Relaxed structures: ScZn3AlO6

In ScZn3AlO6, one Zn atom in 12 (site 2 of 3) was replaced by Ga or In. All runs used one cell of 44 atoms, in which the atoms and the lattice relaxed.

ScZn3AlO6 (R3m), relaxed in r2SCAN+D3(BJ):
{"group": "R3m", "cell": {"a": 3.206, "c": 41.013}, "sites": [["Al", "3a", 0, 0, 0.3956], ["O", "3a", 0, 0, 0.0623], ["O", "3a", 0, 0, 0.1721], ["O", "3a", 0, 0, 0.3497], ["O", "3a", 0, 0, 0.4415], ["O", "3a", 0, 0, 0.569], ["O", "3a", 0, 0, 0.9527], ["Sc", "3a", 0, 0, 0.2608], ["Zn", "3a", 0, 0, 0.0001], ["Zn", "3a", 0, 0, 0.1243], ["Zn", "3a", 0, 0, 0.5214]]}

ScZn3AlO6 (R3m), relaxed in HSE06:
{"group": "R3m", "cell": {"a": 3.224, "c": 41.128}, "sites": [["Al", "3a", 0, 0, 0.3955], ["O", "3a", 0, 0, 0.0622], ["O", "3a", 0, 0, 0.1721], ["O", "3a", 0, 0, 0.3498], ["O", "3a", 0, 0, 0.4414], ["O", "3a", 0, 0, 0.5693], ["O", "3a", 0, 0, 0.9526], ["Sc", "3a", 0, 0, 0.2609], ["Zn", "3a", 0, 0, 0.0003], ["Zn", "3a", 0, 0, 0.1241], ["Zn", "3a", 0, 0, 0.5214]]}

Ga substituting for Zn (site 2 of 3) in ScZn3AlO6 (R3m), 1 in 12, relaxed in r2SCAN:
{"group": "R3m", "cell": {"a": 6.433, "c": 41.361}, "sites": [["Al", "3a", 0, 0, 0.1042], ["Al", "9b", 0.1668, 0.3336, 0.4386], ["Ga", "3a", 0, 0, 0.3764], ["O", "3a", 0, 0, 0.0588], ["O", "3a", 0, 0, 0.1496], ["O", "3a", 0, 0, 0.3309], ["O", "3a", 0, 0, 0.4378], ["O", "3a", 0, 0, 0.5476], ["O", "3a", 0, 0, 0.9305], ["O", "9b", 0.0001, 0.5, 0.1504], ["O", "9b", 0.0014, 0.5007, 0.9309], ["O", "9b", 0.0034, 0.5017, 0.4371], ["O", "9b", 0.0135, 0.5067, 0.0582], ["O", "9b", 0.1668, 0.3335, 0.8806], ["O", "9b", 0.1668, 0.3335, 0.6609], ["Sc", "3a", 0, 0, 0.2391], ["Sc", "9b", 0.1668, 0.3336, 0.5727], ["Zn", "3a", 0, 0, 0.5005], ["Zn", "3a", 0, 0, 0.9781], ["Zn", "9b", 0.1672, 0.3345, 0.8336], ["Zn", "9b", 0.1673, 0.3345, 0.3117], ["Zn", "9b", 0.1679, 0.3359, 0.7082]]}

Ga substituting for Zn (site 2 of 3) in ScZn3AlO6 (R3m), 1 in 12, relaxed in PBEsol:
{"group": "R3m", "cell": {"a": 6.427, "c": 41.316}, "sites": [["Al", "3a", 0, 0, 0.1043], ["Al", "9b", 0.1669, 0.3337, 0.4387], ["Ga", "3a", 0, 0, 0.3762], ["O", "3a", 0, 0, 0.0586], ["O", "3a", 0, 0, 0.1499], ["O", "3a", 0, 0, 0.3305], ["O", "3a", 0, 0, 0.4376], ["O", "3a", 0, 0, 0.5478], ["O", "3a", 0, 0, 0.9304], ["O", "9b", 0.0003, 0.5002, 0.1507], ["O", "9b", 0.0014, 0.5007, 0.9307], ["O", "9b", 0.0031, 0.5015, 0.4371], ["O", "9b", 0.0119, 0.5059, 0.058], ["O", "9b", 0.1667, 0.3334, 0.8809], ["O", "9b", 0.1668, 0.3336, 0.6607], ["Sc", "3a", 0, 0, 0.2392], ["Sc", "9b", 0.1668, 0.3337, 0.5727], ["Zn", "3a", 0, 0, 0.5008], ["Zn", "3a", 0, 0, 0.9779], ["Zn", "9b", 0.1672, 0.3344, 0.8339], ["Zn", "9b", 0.1673, 0.3346, 0.3115], ["Zn", "9b", 0.1681, 0.3361, 0.708]]}

Ga substituting for Zn (site 2 of 3) in ScZn3AlO6 (R3m), 1 in 12, relaxed in r2SCAN+D3(BJ):
{"group": "R3m", "cell": {"a": 6.413, "c": 41.246}, "sites": [["Al", "3a", 0, 0, 0.8958], ["Al", "9b", 0.0003, 0.5002, 0.8947], ["Ga", "3a", 0, 0, 0.6237], ["O", "3a", 0, 0, 0.0695], ["O", "3a", 0, 0, 0.4525], ["O", "3a", 0, 0, 0.5623], ["O", "3a", 0, 0, 0.6692], ["O", "3a", 0, 0, 0.8504], ["O", "3a", 0, 0, 0.9412], ["O", "9b", 0.0001, 0.5001, 0.4527], ["O", "9b", 0.0002, 0.5001, 0.6724], ["O", "9b", 0.1667, 0.3334, 0.1829], ["O", "9b", 0.1674, 0.3348, 0.4024], ["O", "9b", 0.1683, 0.3366, 0.8963], ["O", "9b", 0.1733, 0.3465, 0.2751], ["Sc", "3a", 0, 0, 0.7609], ["Sc", "9b", 0.0003, 0.5002, 0.7607], ["Zn", "3a", 0, 0, 0.0219], ["Zn", "3a", 0, 0, 0.4995], ["Zn", "9b", 0.001, 0.5005, 0.0216], ["Zn", "9b", 0.0011, 0.5006, 0.4998], ["Zn", "9b", 0.0024, 0.5012, 0.6252]]}

Ga substituting for Zn (site 2 of 3) in ScZn3AlO6 (R3m), 1 in 12, relaxed in HSE06:
{"group": "R3m", "cell": {"a": 6.451, "c": 41.33}, "sites": [["Al", "3a", 0, 0, 0.8958], ["Al", "9b", 0.0003, 0.5001, 0.8947], ["Ga", "3a", 0, 0, 0.6233], ["O", "3a", 0, 0, 0.0698], ["O", "3a", 0, 0, 0.4523], ["O", "3a", 0, 0, 0.5624], ["O", "3a", 0, 0, 0.6689], ["O", "3a", 0, 0, 0.8505], ["O", "3a", 0, 0, 0.9411], ["O", "9b", 0.0002, 0.5001, 0.4526], ["O", "9b", 0.0003, 0.5001, 0.6723], ["O", "9b", 0.1668, 0.3335, 0.183], ["O", "9b", 0.1674, 0.3349, 0.4027], ["O", "9b", 0.1685, 0.337, 0.8964], ["O", "9b", 0.1738, 0.3476, 0.2752], ["Sc", "3a", 0, 0, 0.7609], ["Sc", "9b", 0.0003, 0.5002, 0.7607], ["Zn", "3a", 0, 0, 0.0219], ["Zn", "3a", 0, 0, 0.4997], ["Zn", "9b", 0.001, 0.5005, 0.4999], ["Zn", "9b", 0.0015, 0.5007, 0.0216], ["Zn", "9b", 0.0028, 0.5014, 0.6249]]}

In substituting for Zn (site 2 of 3) in ScZn3AlO6 (R3m), 1 in 12, relaxed in r2SCAN:
{"group": "R3m", "cell": {"a": 6.454, "c": 41.623}, "sites": [["Al", "3a", 0, 0, 0.1055], ["Al", "9b", 0.1681, 0.3363, 0.4393], ["In", "3a", 0, 0, 0.3743], ["O", "3a", 0, 0, 0.0597], ["O", "3a", 0, 0, 0.1509], ["O", "3a", 0, 0, 0.3237], ["O", "3a", 0, 0, 0.4374], ["O", "3a", 0, 0, 0.5471], ["O", "3a", 0, 0, 0.9304], ["O", "9b", 0.0013, 0.5007, 0.1509], ["O", "9b", 0.1667, 0.3334, 0.661], ["O", "9b", 0.1668, 0.3337, 0.8805], ["O", "9b", 0.167, 0.3341, 0.7725], ["O", "9b", 0.1677, 0.3354, 0.2632], ["O", "9b", 0.1734, 0.3468, 0.3935], ["Sc", "3a", 0, 0, 0.239], ["Sc", "9b", 0.1668, 0.3336, 0.572], ["Zn", "3a", 0, 0, 0.5005], ["Zn", "3a", 0, 0, 0.9778], ["Zn", "9b", 0.1672, 0.3343, 0.8336], ["Zn", "9b", 0.1684, 0.3368, 0.7084], ["Zn", "9b", 0.1704, 0.3408, 0.3103]]}

In substituting for Zn (site 2 of 3) in ScZn3AlO6 (R3m), 1 in 12, relaxed in PBEsol:
{"group": "R3m", "cell": {"a": 6.447, "c": 41.574}, "sites": [["Al", "3a", 0, 0, 0.8945], ["Al", "9b", 0.0028, 0.5014, 0.894], ["In", "3a", 0, 0, 0.6259], ["O", "3a", 0, 0, 0.0698], ["O", "3a", 0, 0, 0.4526], ["O", "3a", 0, 0, 0.5626], ["O", "3a", 0, 0, 0.6765], ["O", "3a", 0, 0, 0.8488], ["O", "3a", 0, 0, 0.9405], ["O", "9b", 0.0002, 0.5001, 0.6725], ["O", "9b", 0.0004, 0.5002, 0.4526], ["O", "9b", 0.0008, 0.5004, 0.5608], ["O", "9b", 0.0019, 0.501, 0.0702], ["O", "9b", 0.0141, 0.507, 0.94], ["O", "9b", 0.1673, 0.3347, 0.1822], ["Sc", "3a", 0, 0, 0.761], ["Sc", "9b", 0.0003, 0.5001, 0.7613], ["Zn", "3a", 0, 0, 0.0224], ["Zn", "3a", 0, 0, 0.4992], ["Zn", "9b", 0.001, 0.5005, 0.4994], ["Zn", "9b", 0.0038, 0.5019, 0.6251], ["Zn", "9b", 0.0078, 0.5039, 0.0232]]}

In substituting for Zn (site 2 of 3) in ScZn3AlO6 (R3m), 1 in 12, relaxed in r2SCAN+D3(BJ):
{"group": "R3m", "cell": {"a": 6.433, "c": 41.508}, "sites": [["Al", "3a", 0, 0, 0.1055], ["Al", "9b", 0.1681, 0.3362, 0.4393], ["In", "3a", 0, 0, 0.3741], ["O", "3a", 0, 0, 0.0597], ["O", "3a", 0, 0, 0.151], ["O", "3a", 0, 0, 0.3235], ["O", "3a", 0, 0, 0.4374], ["O", "3a", 0, 0, 0.5471], ["O", "3a", 0, 0, 0.9304], ["O", "9b", 0.0013, 0.5006, 0.1509], ["O", "9b", 0.1667, 0.3334, 0.6611], ["O", "9b", 0.1669, 0.3337, 0.8805], ["O", "9b", 0.1671, 0.3341, 0.7725], ["O", "9b", 0.1677, 0.3354, 0.2633], ["O", "9b", 0.1734, 0.3468, 0.3935], ["Sc", "3a", 0, 0, 0.239], ["Sc", "9b", 0.1668, 0.3336, 0.572], ["Zn", "3a", 0, 0, 0.5005], ["Zn", "3a", 0, 0, 0.9778], ["Zn", "9b", 0.1671, 0.3343, 0.8336], ["Zn", "9b", 0.1684, 0.3369, 0.7084], ["Zn", "9b", 0.1705, 0.3411, 0.3103]]}
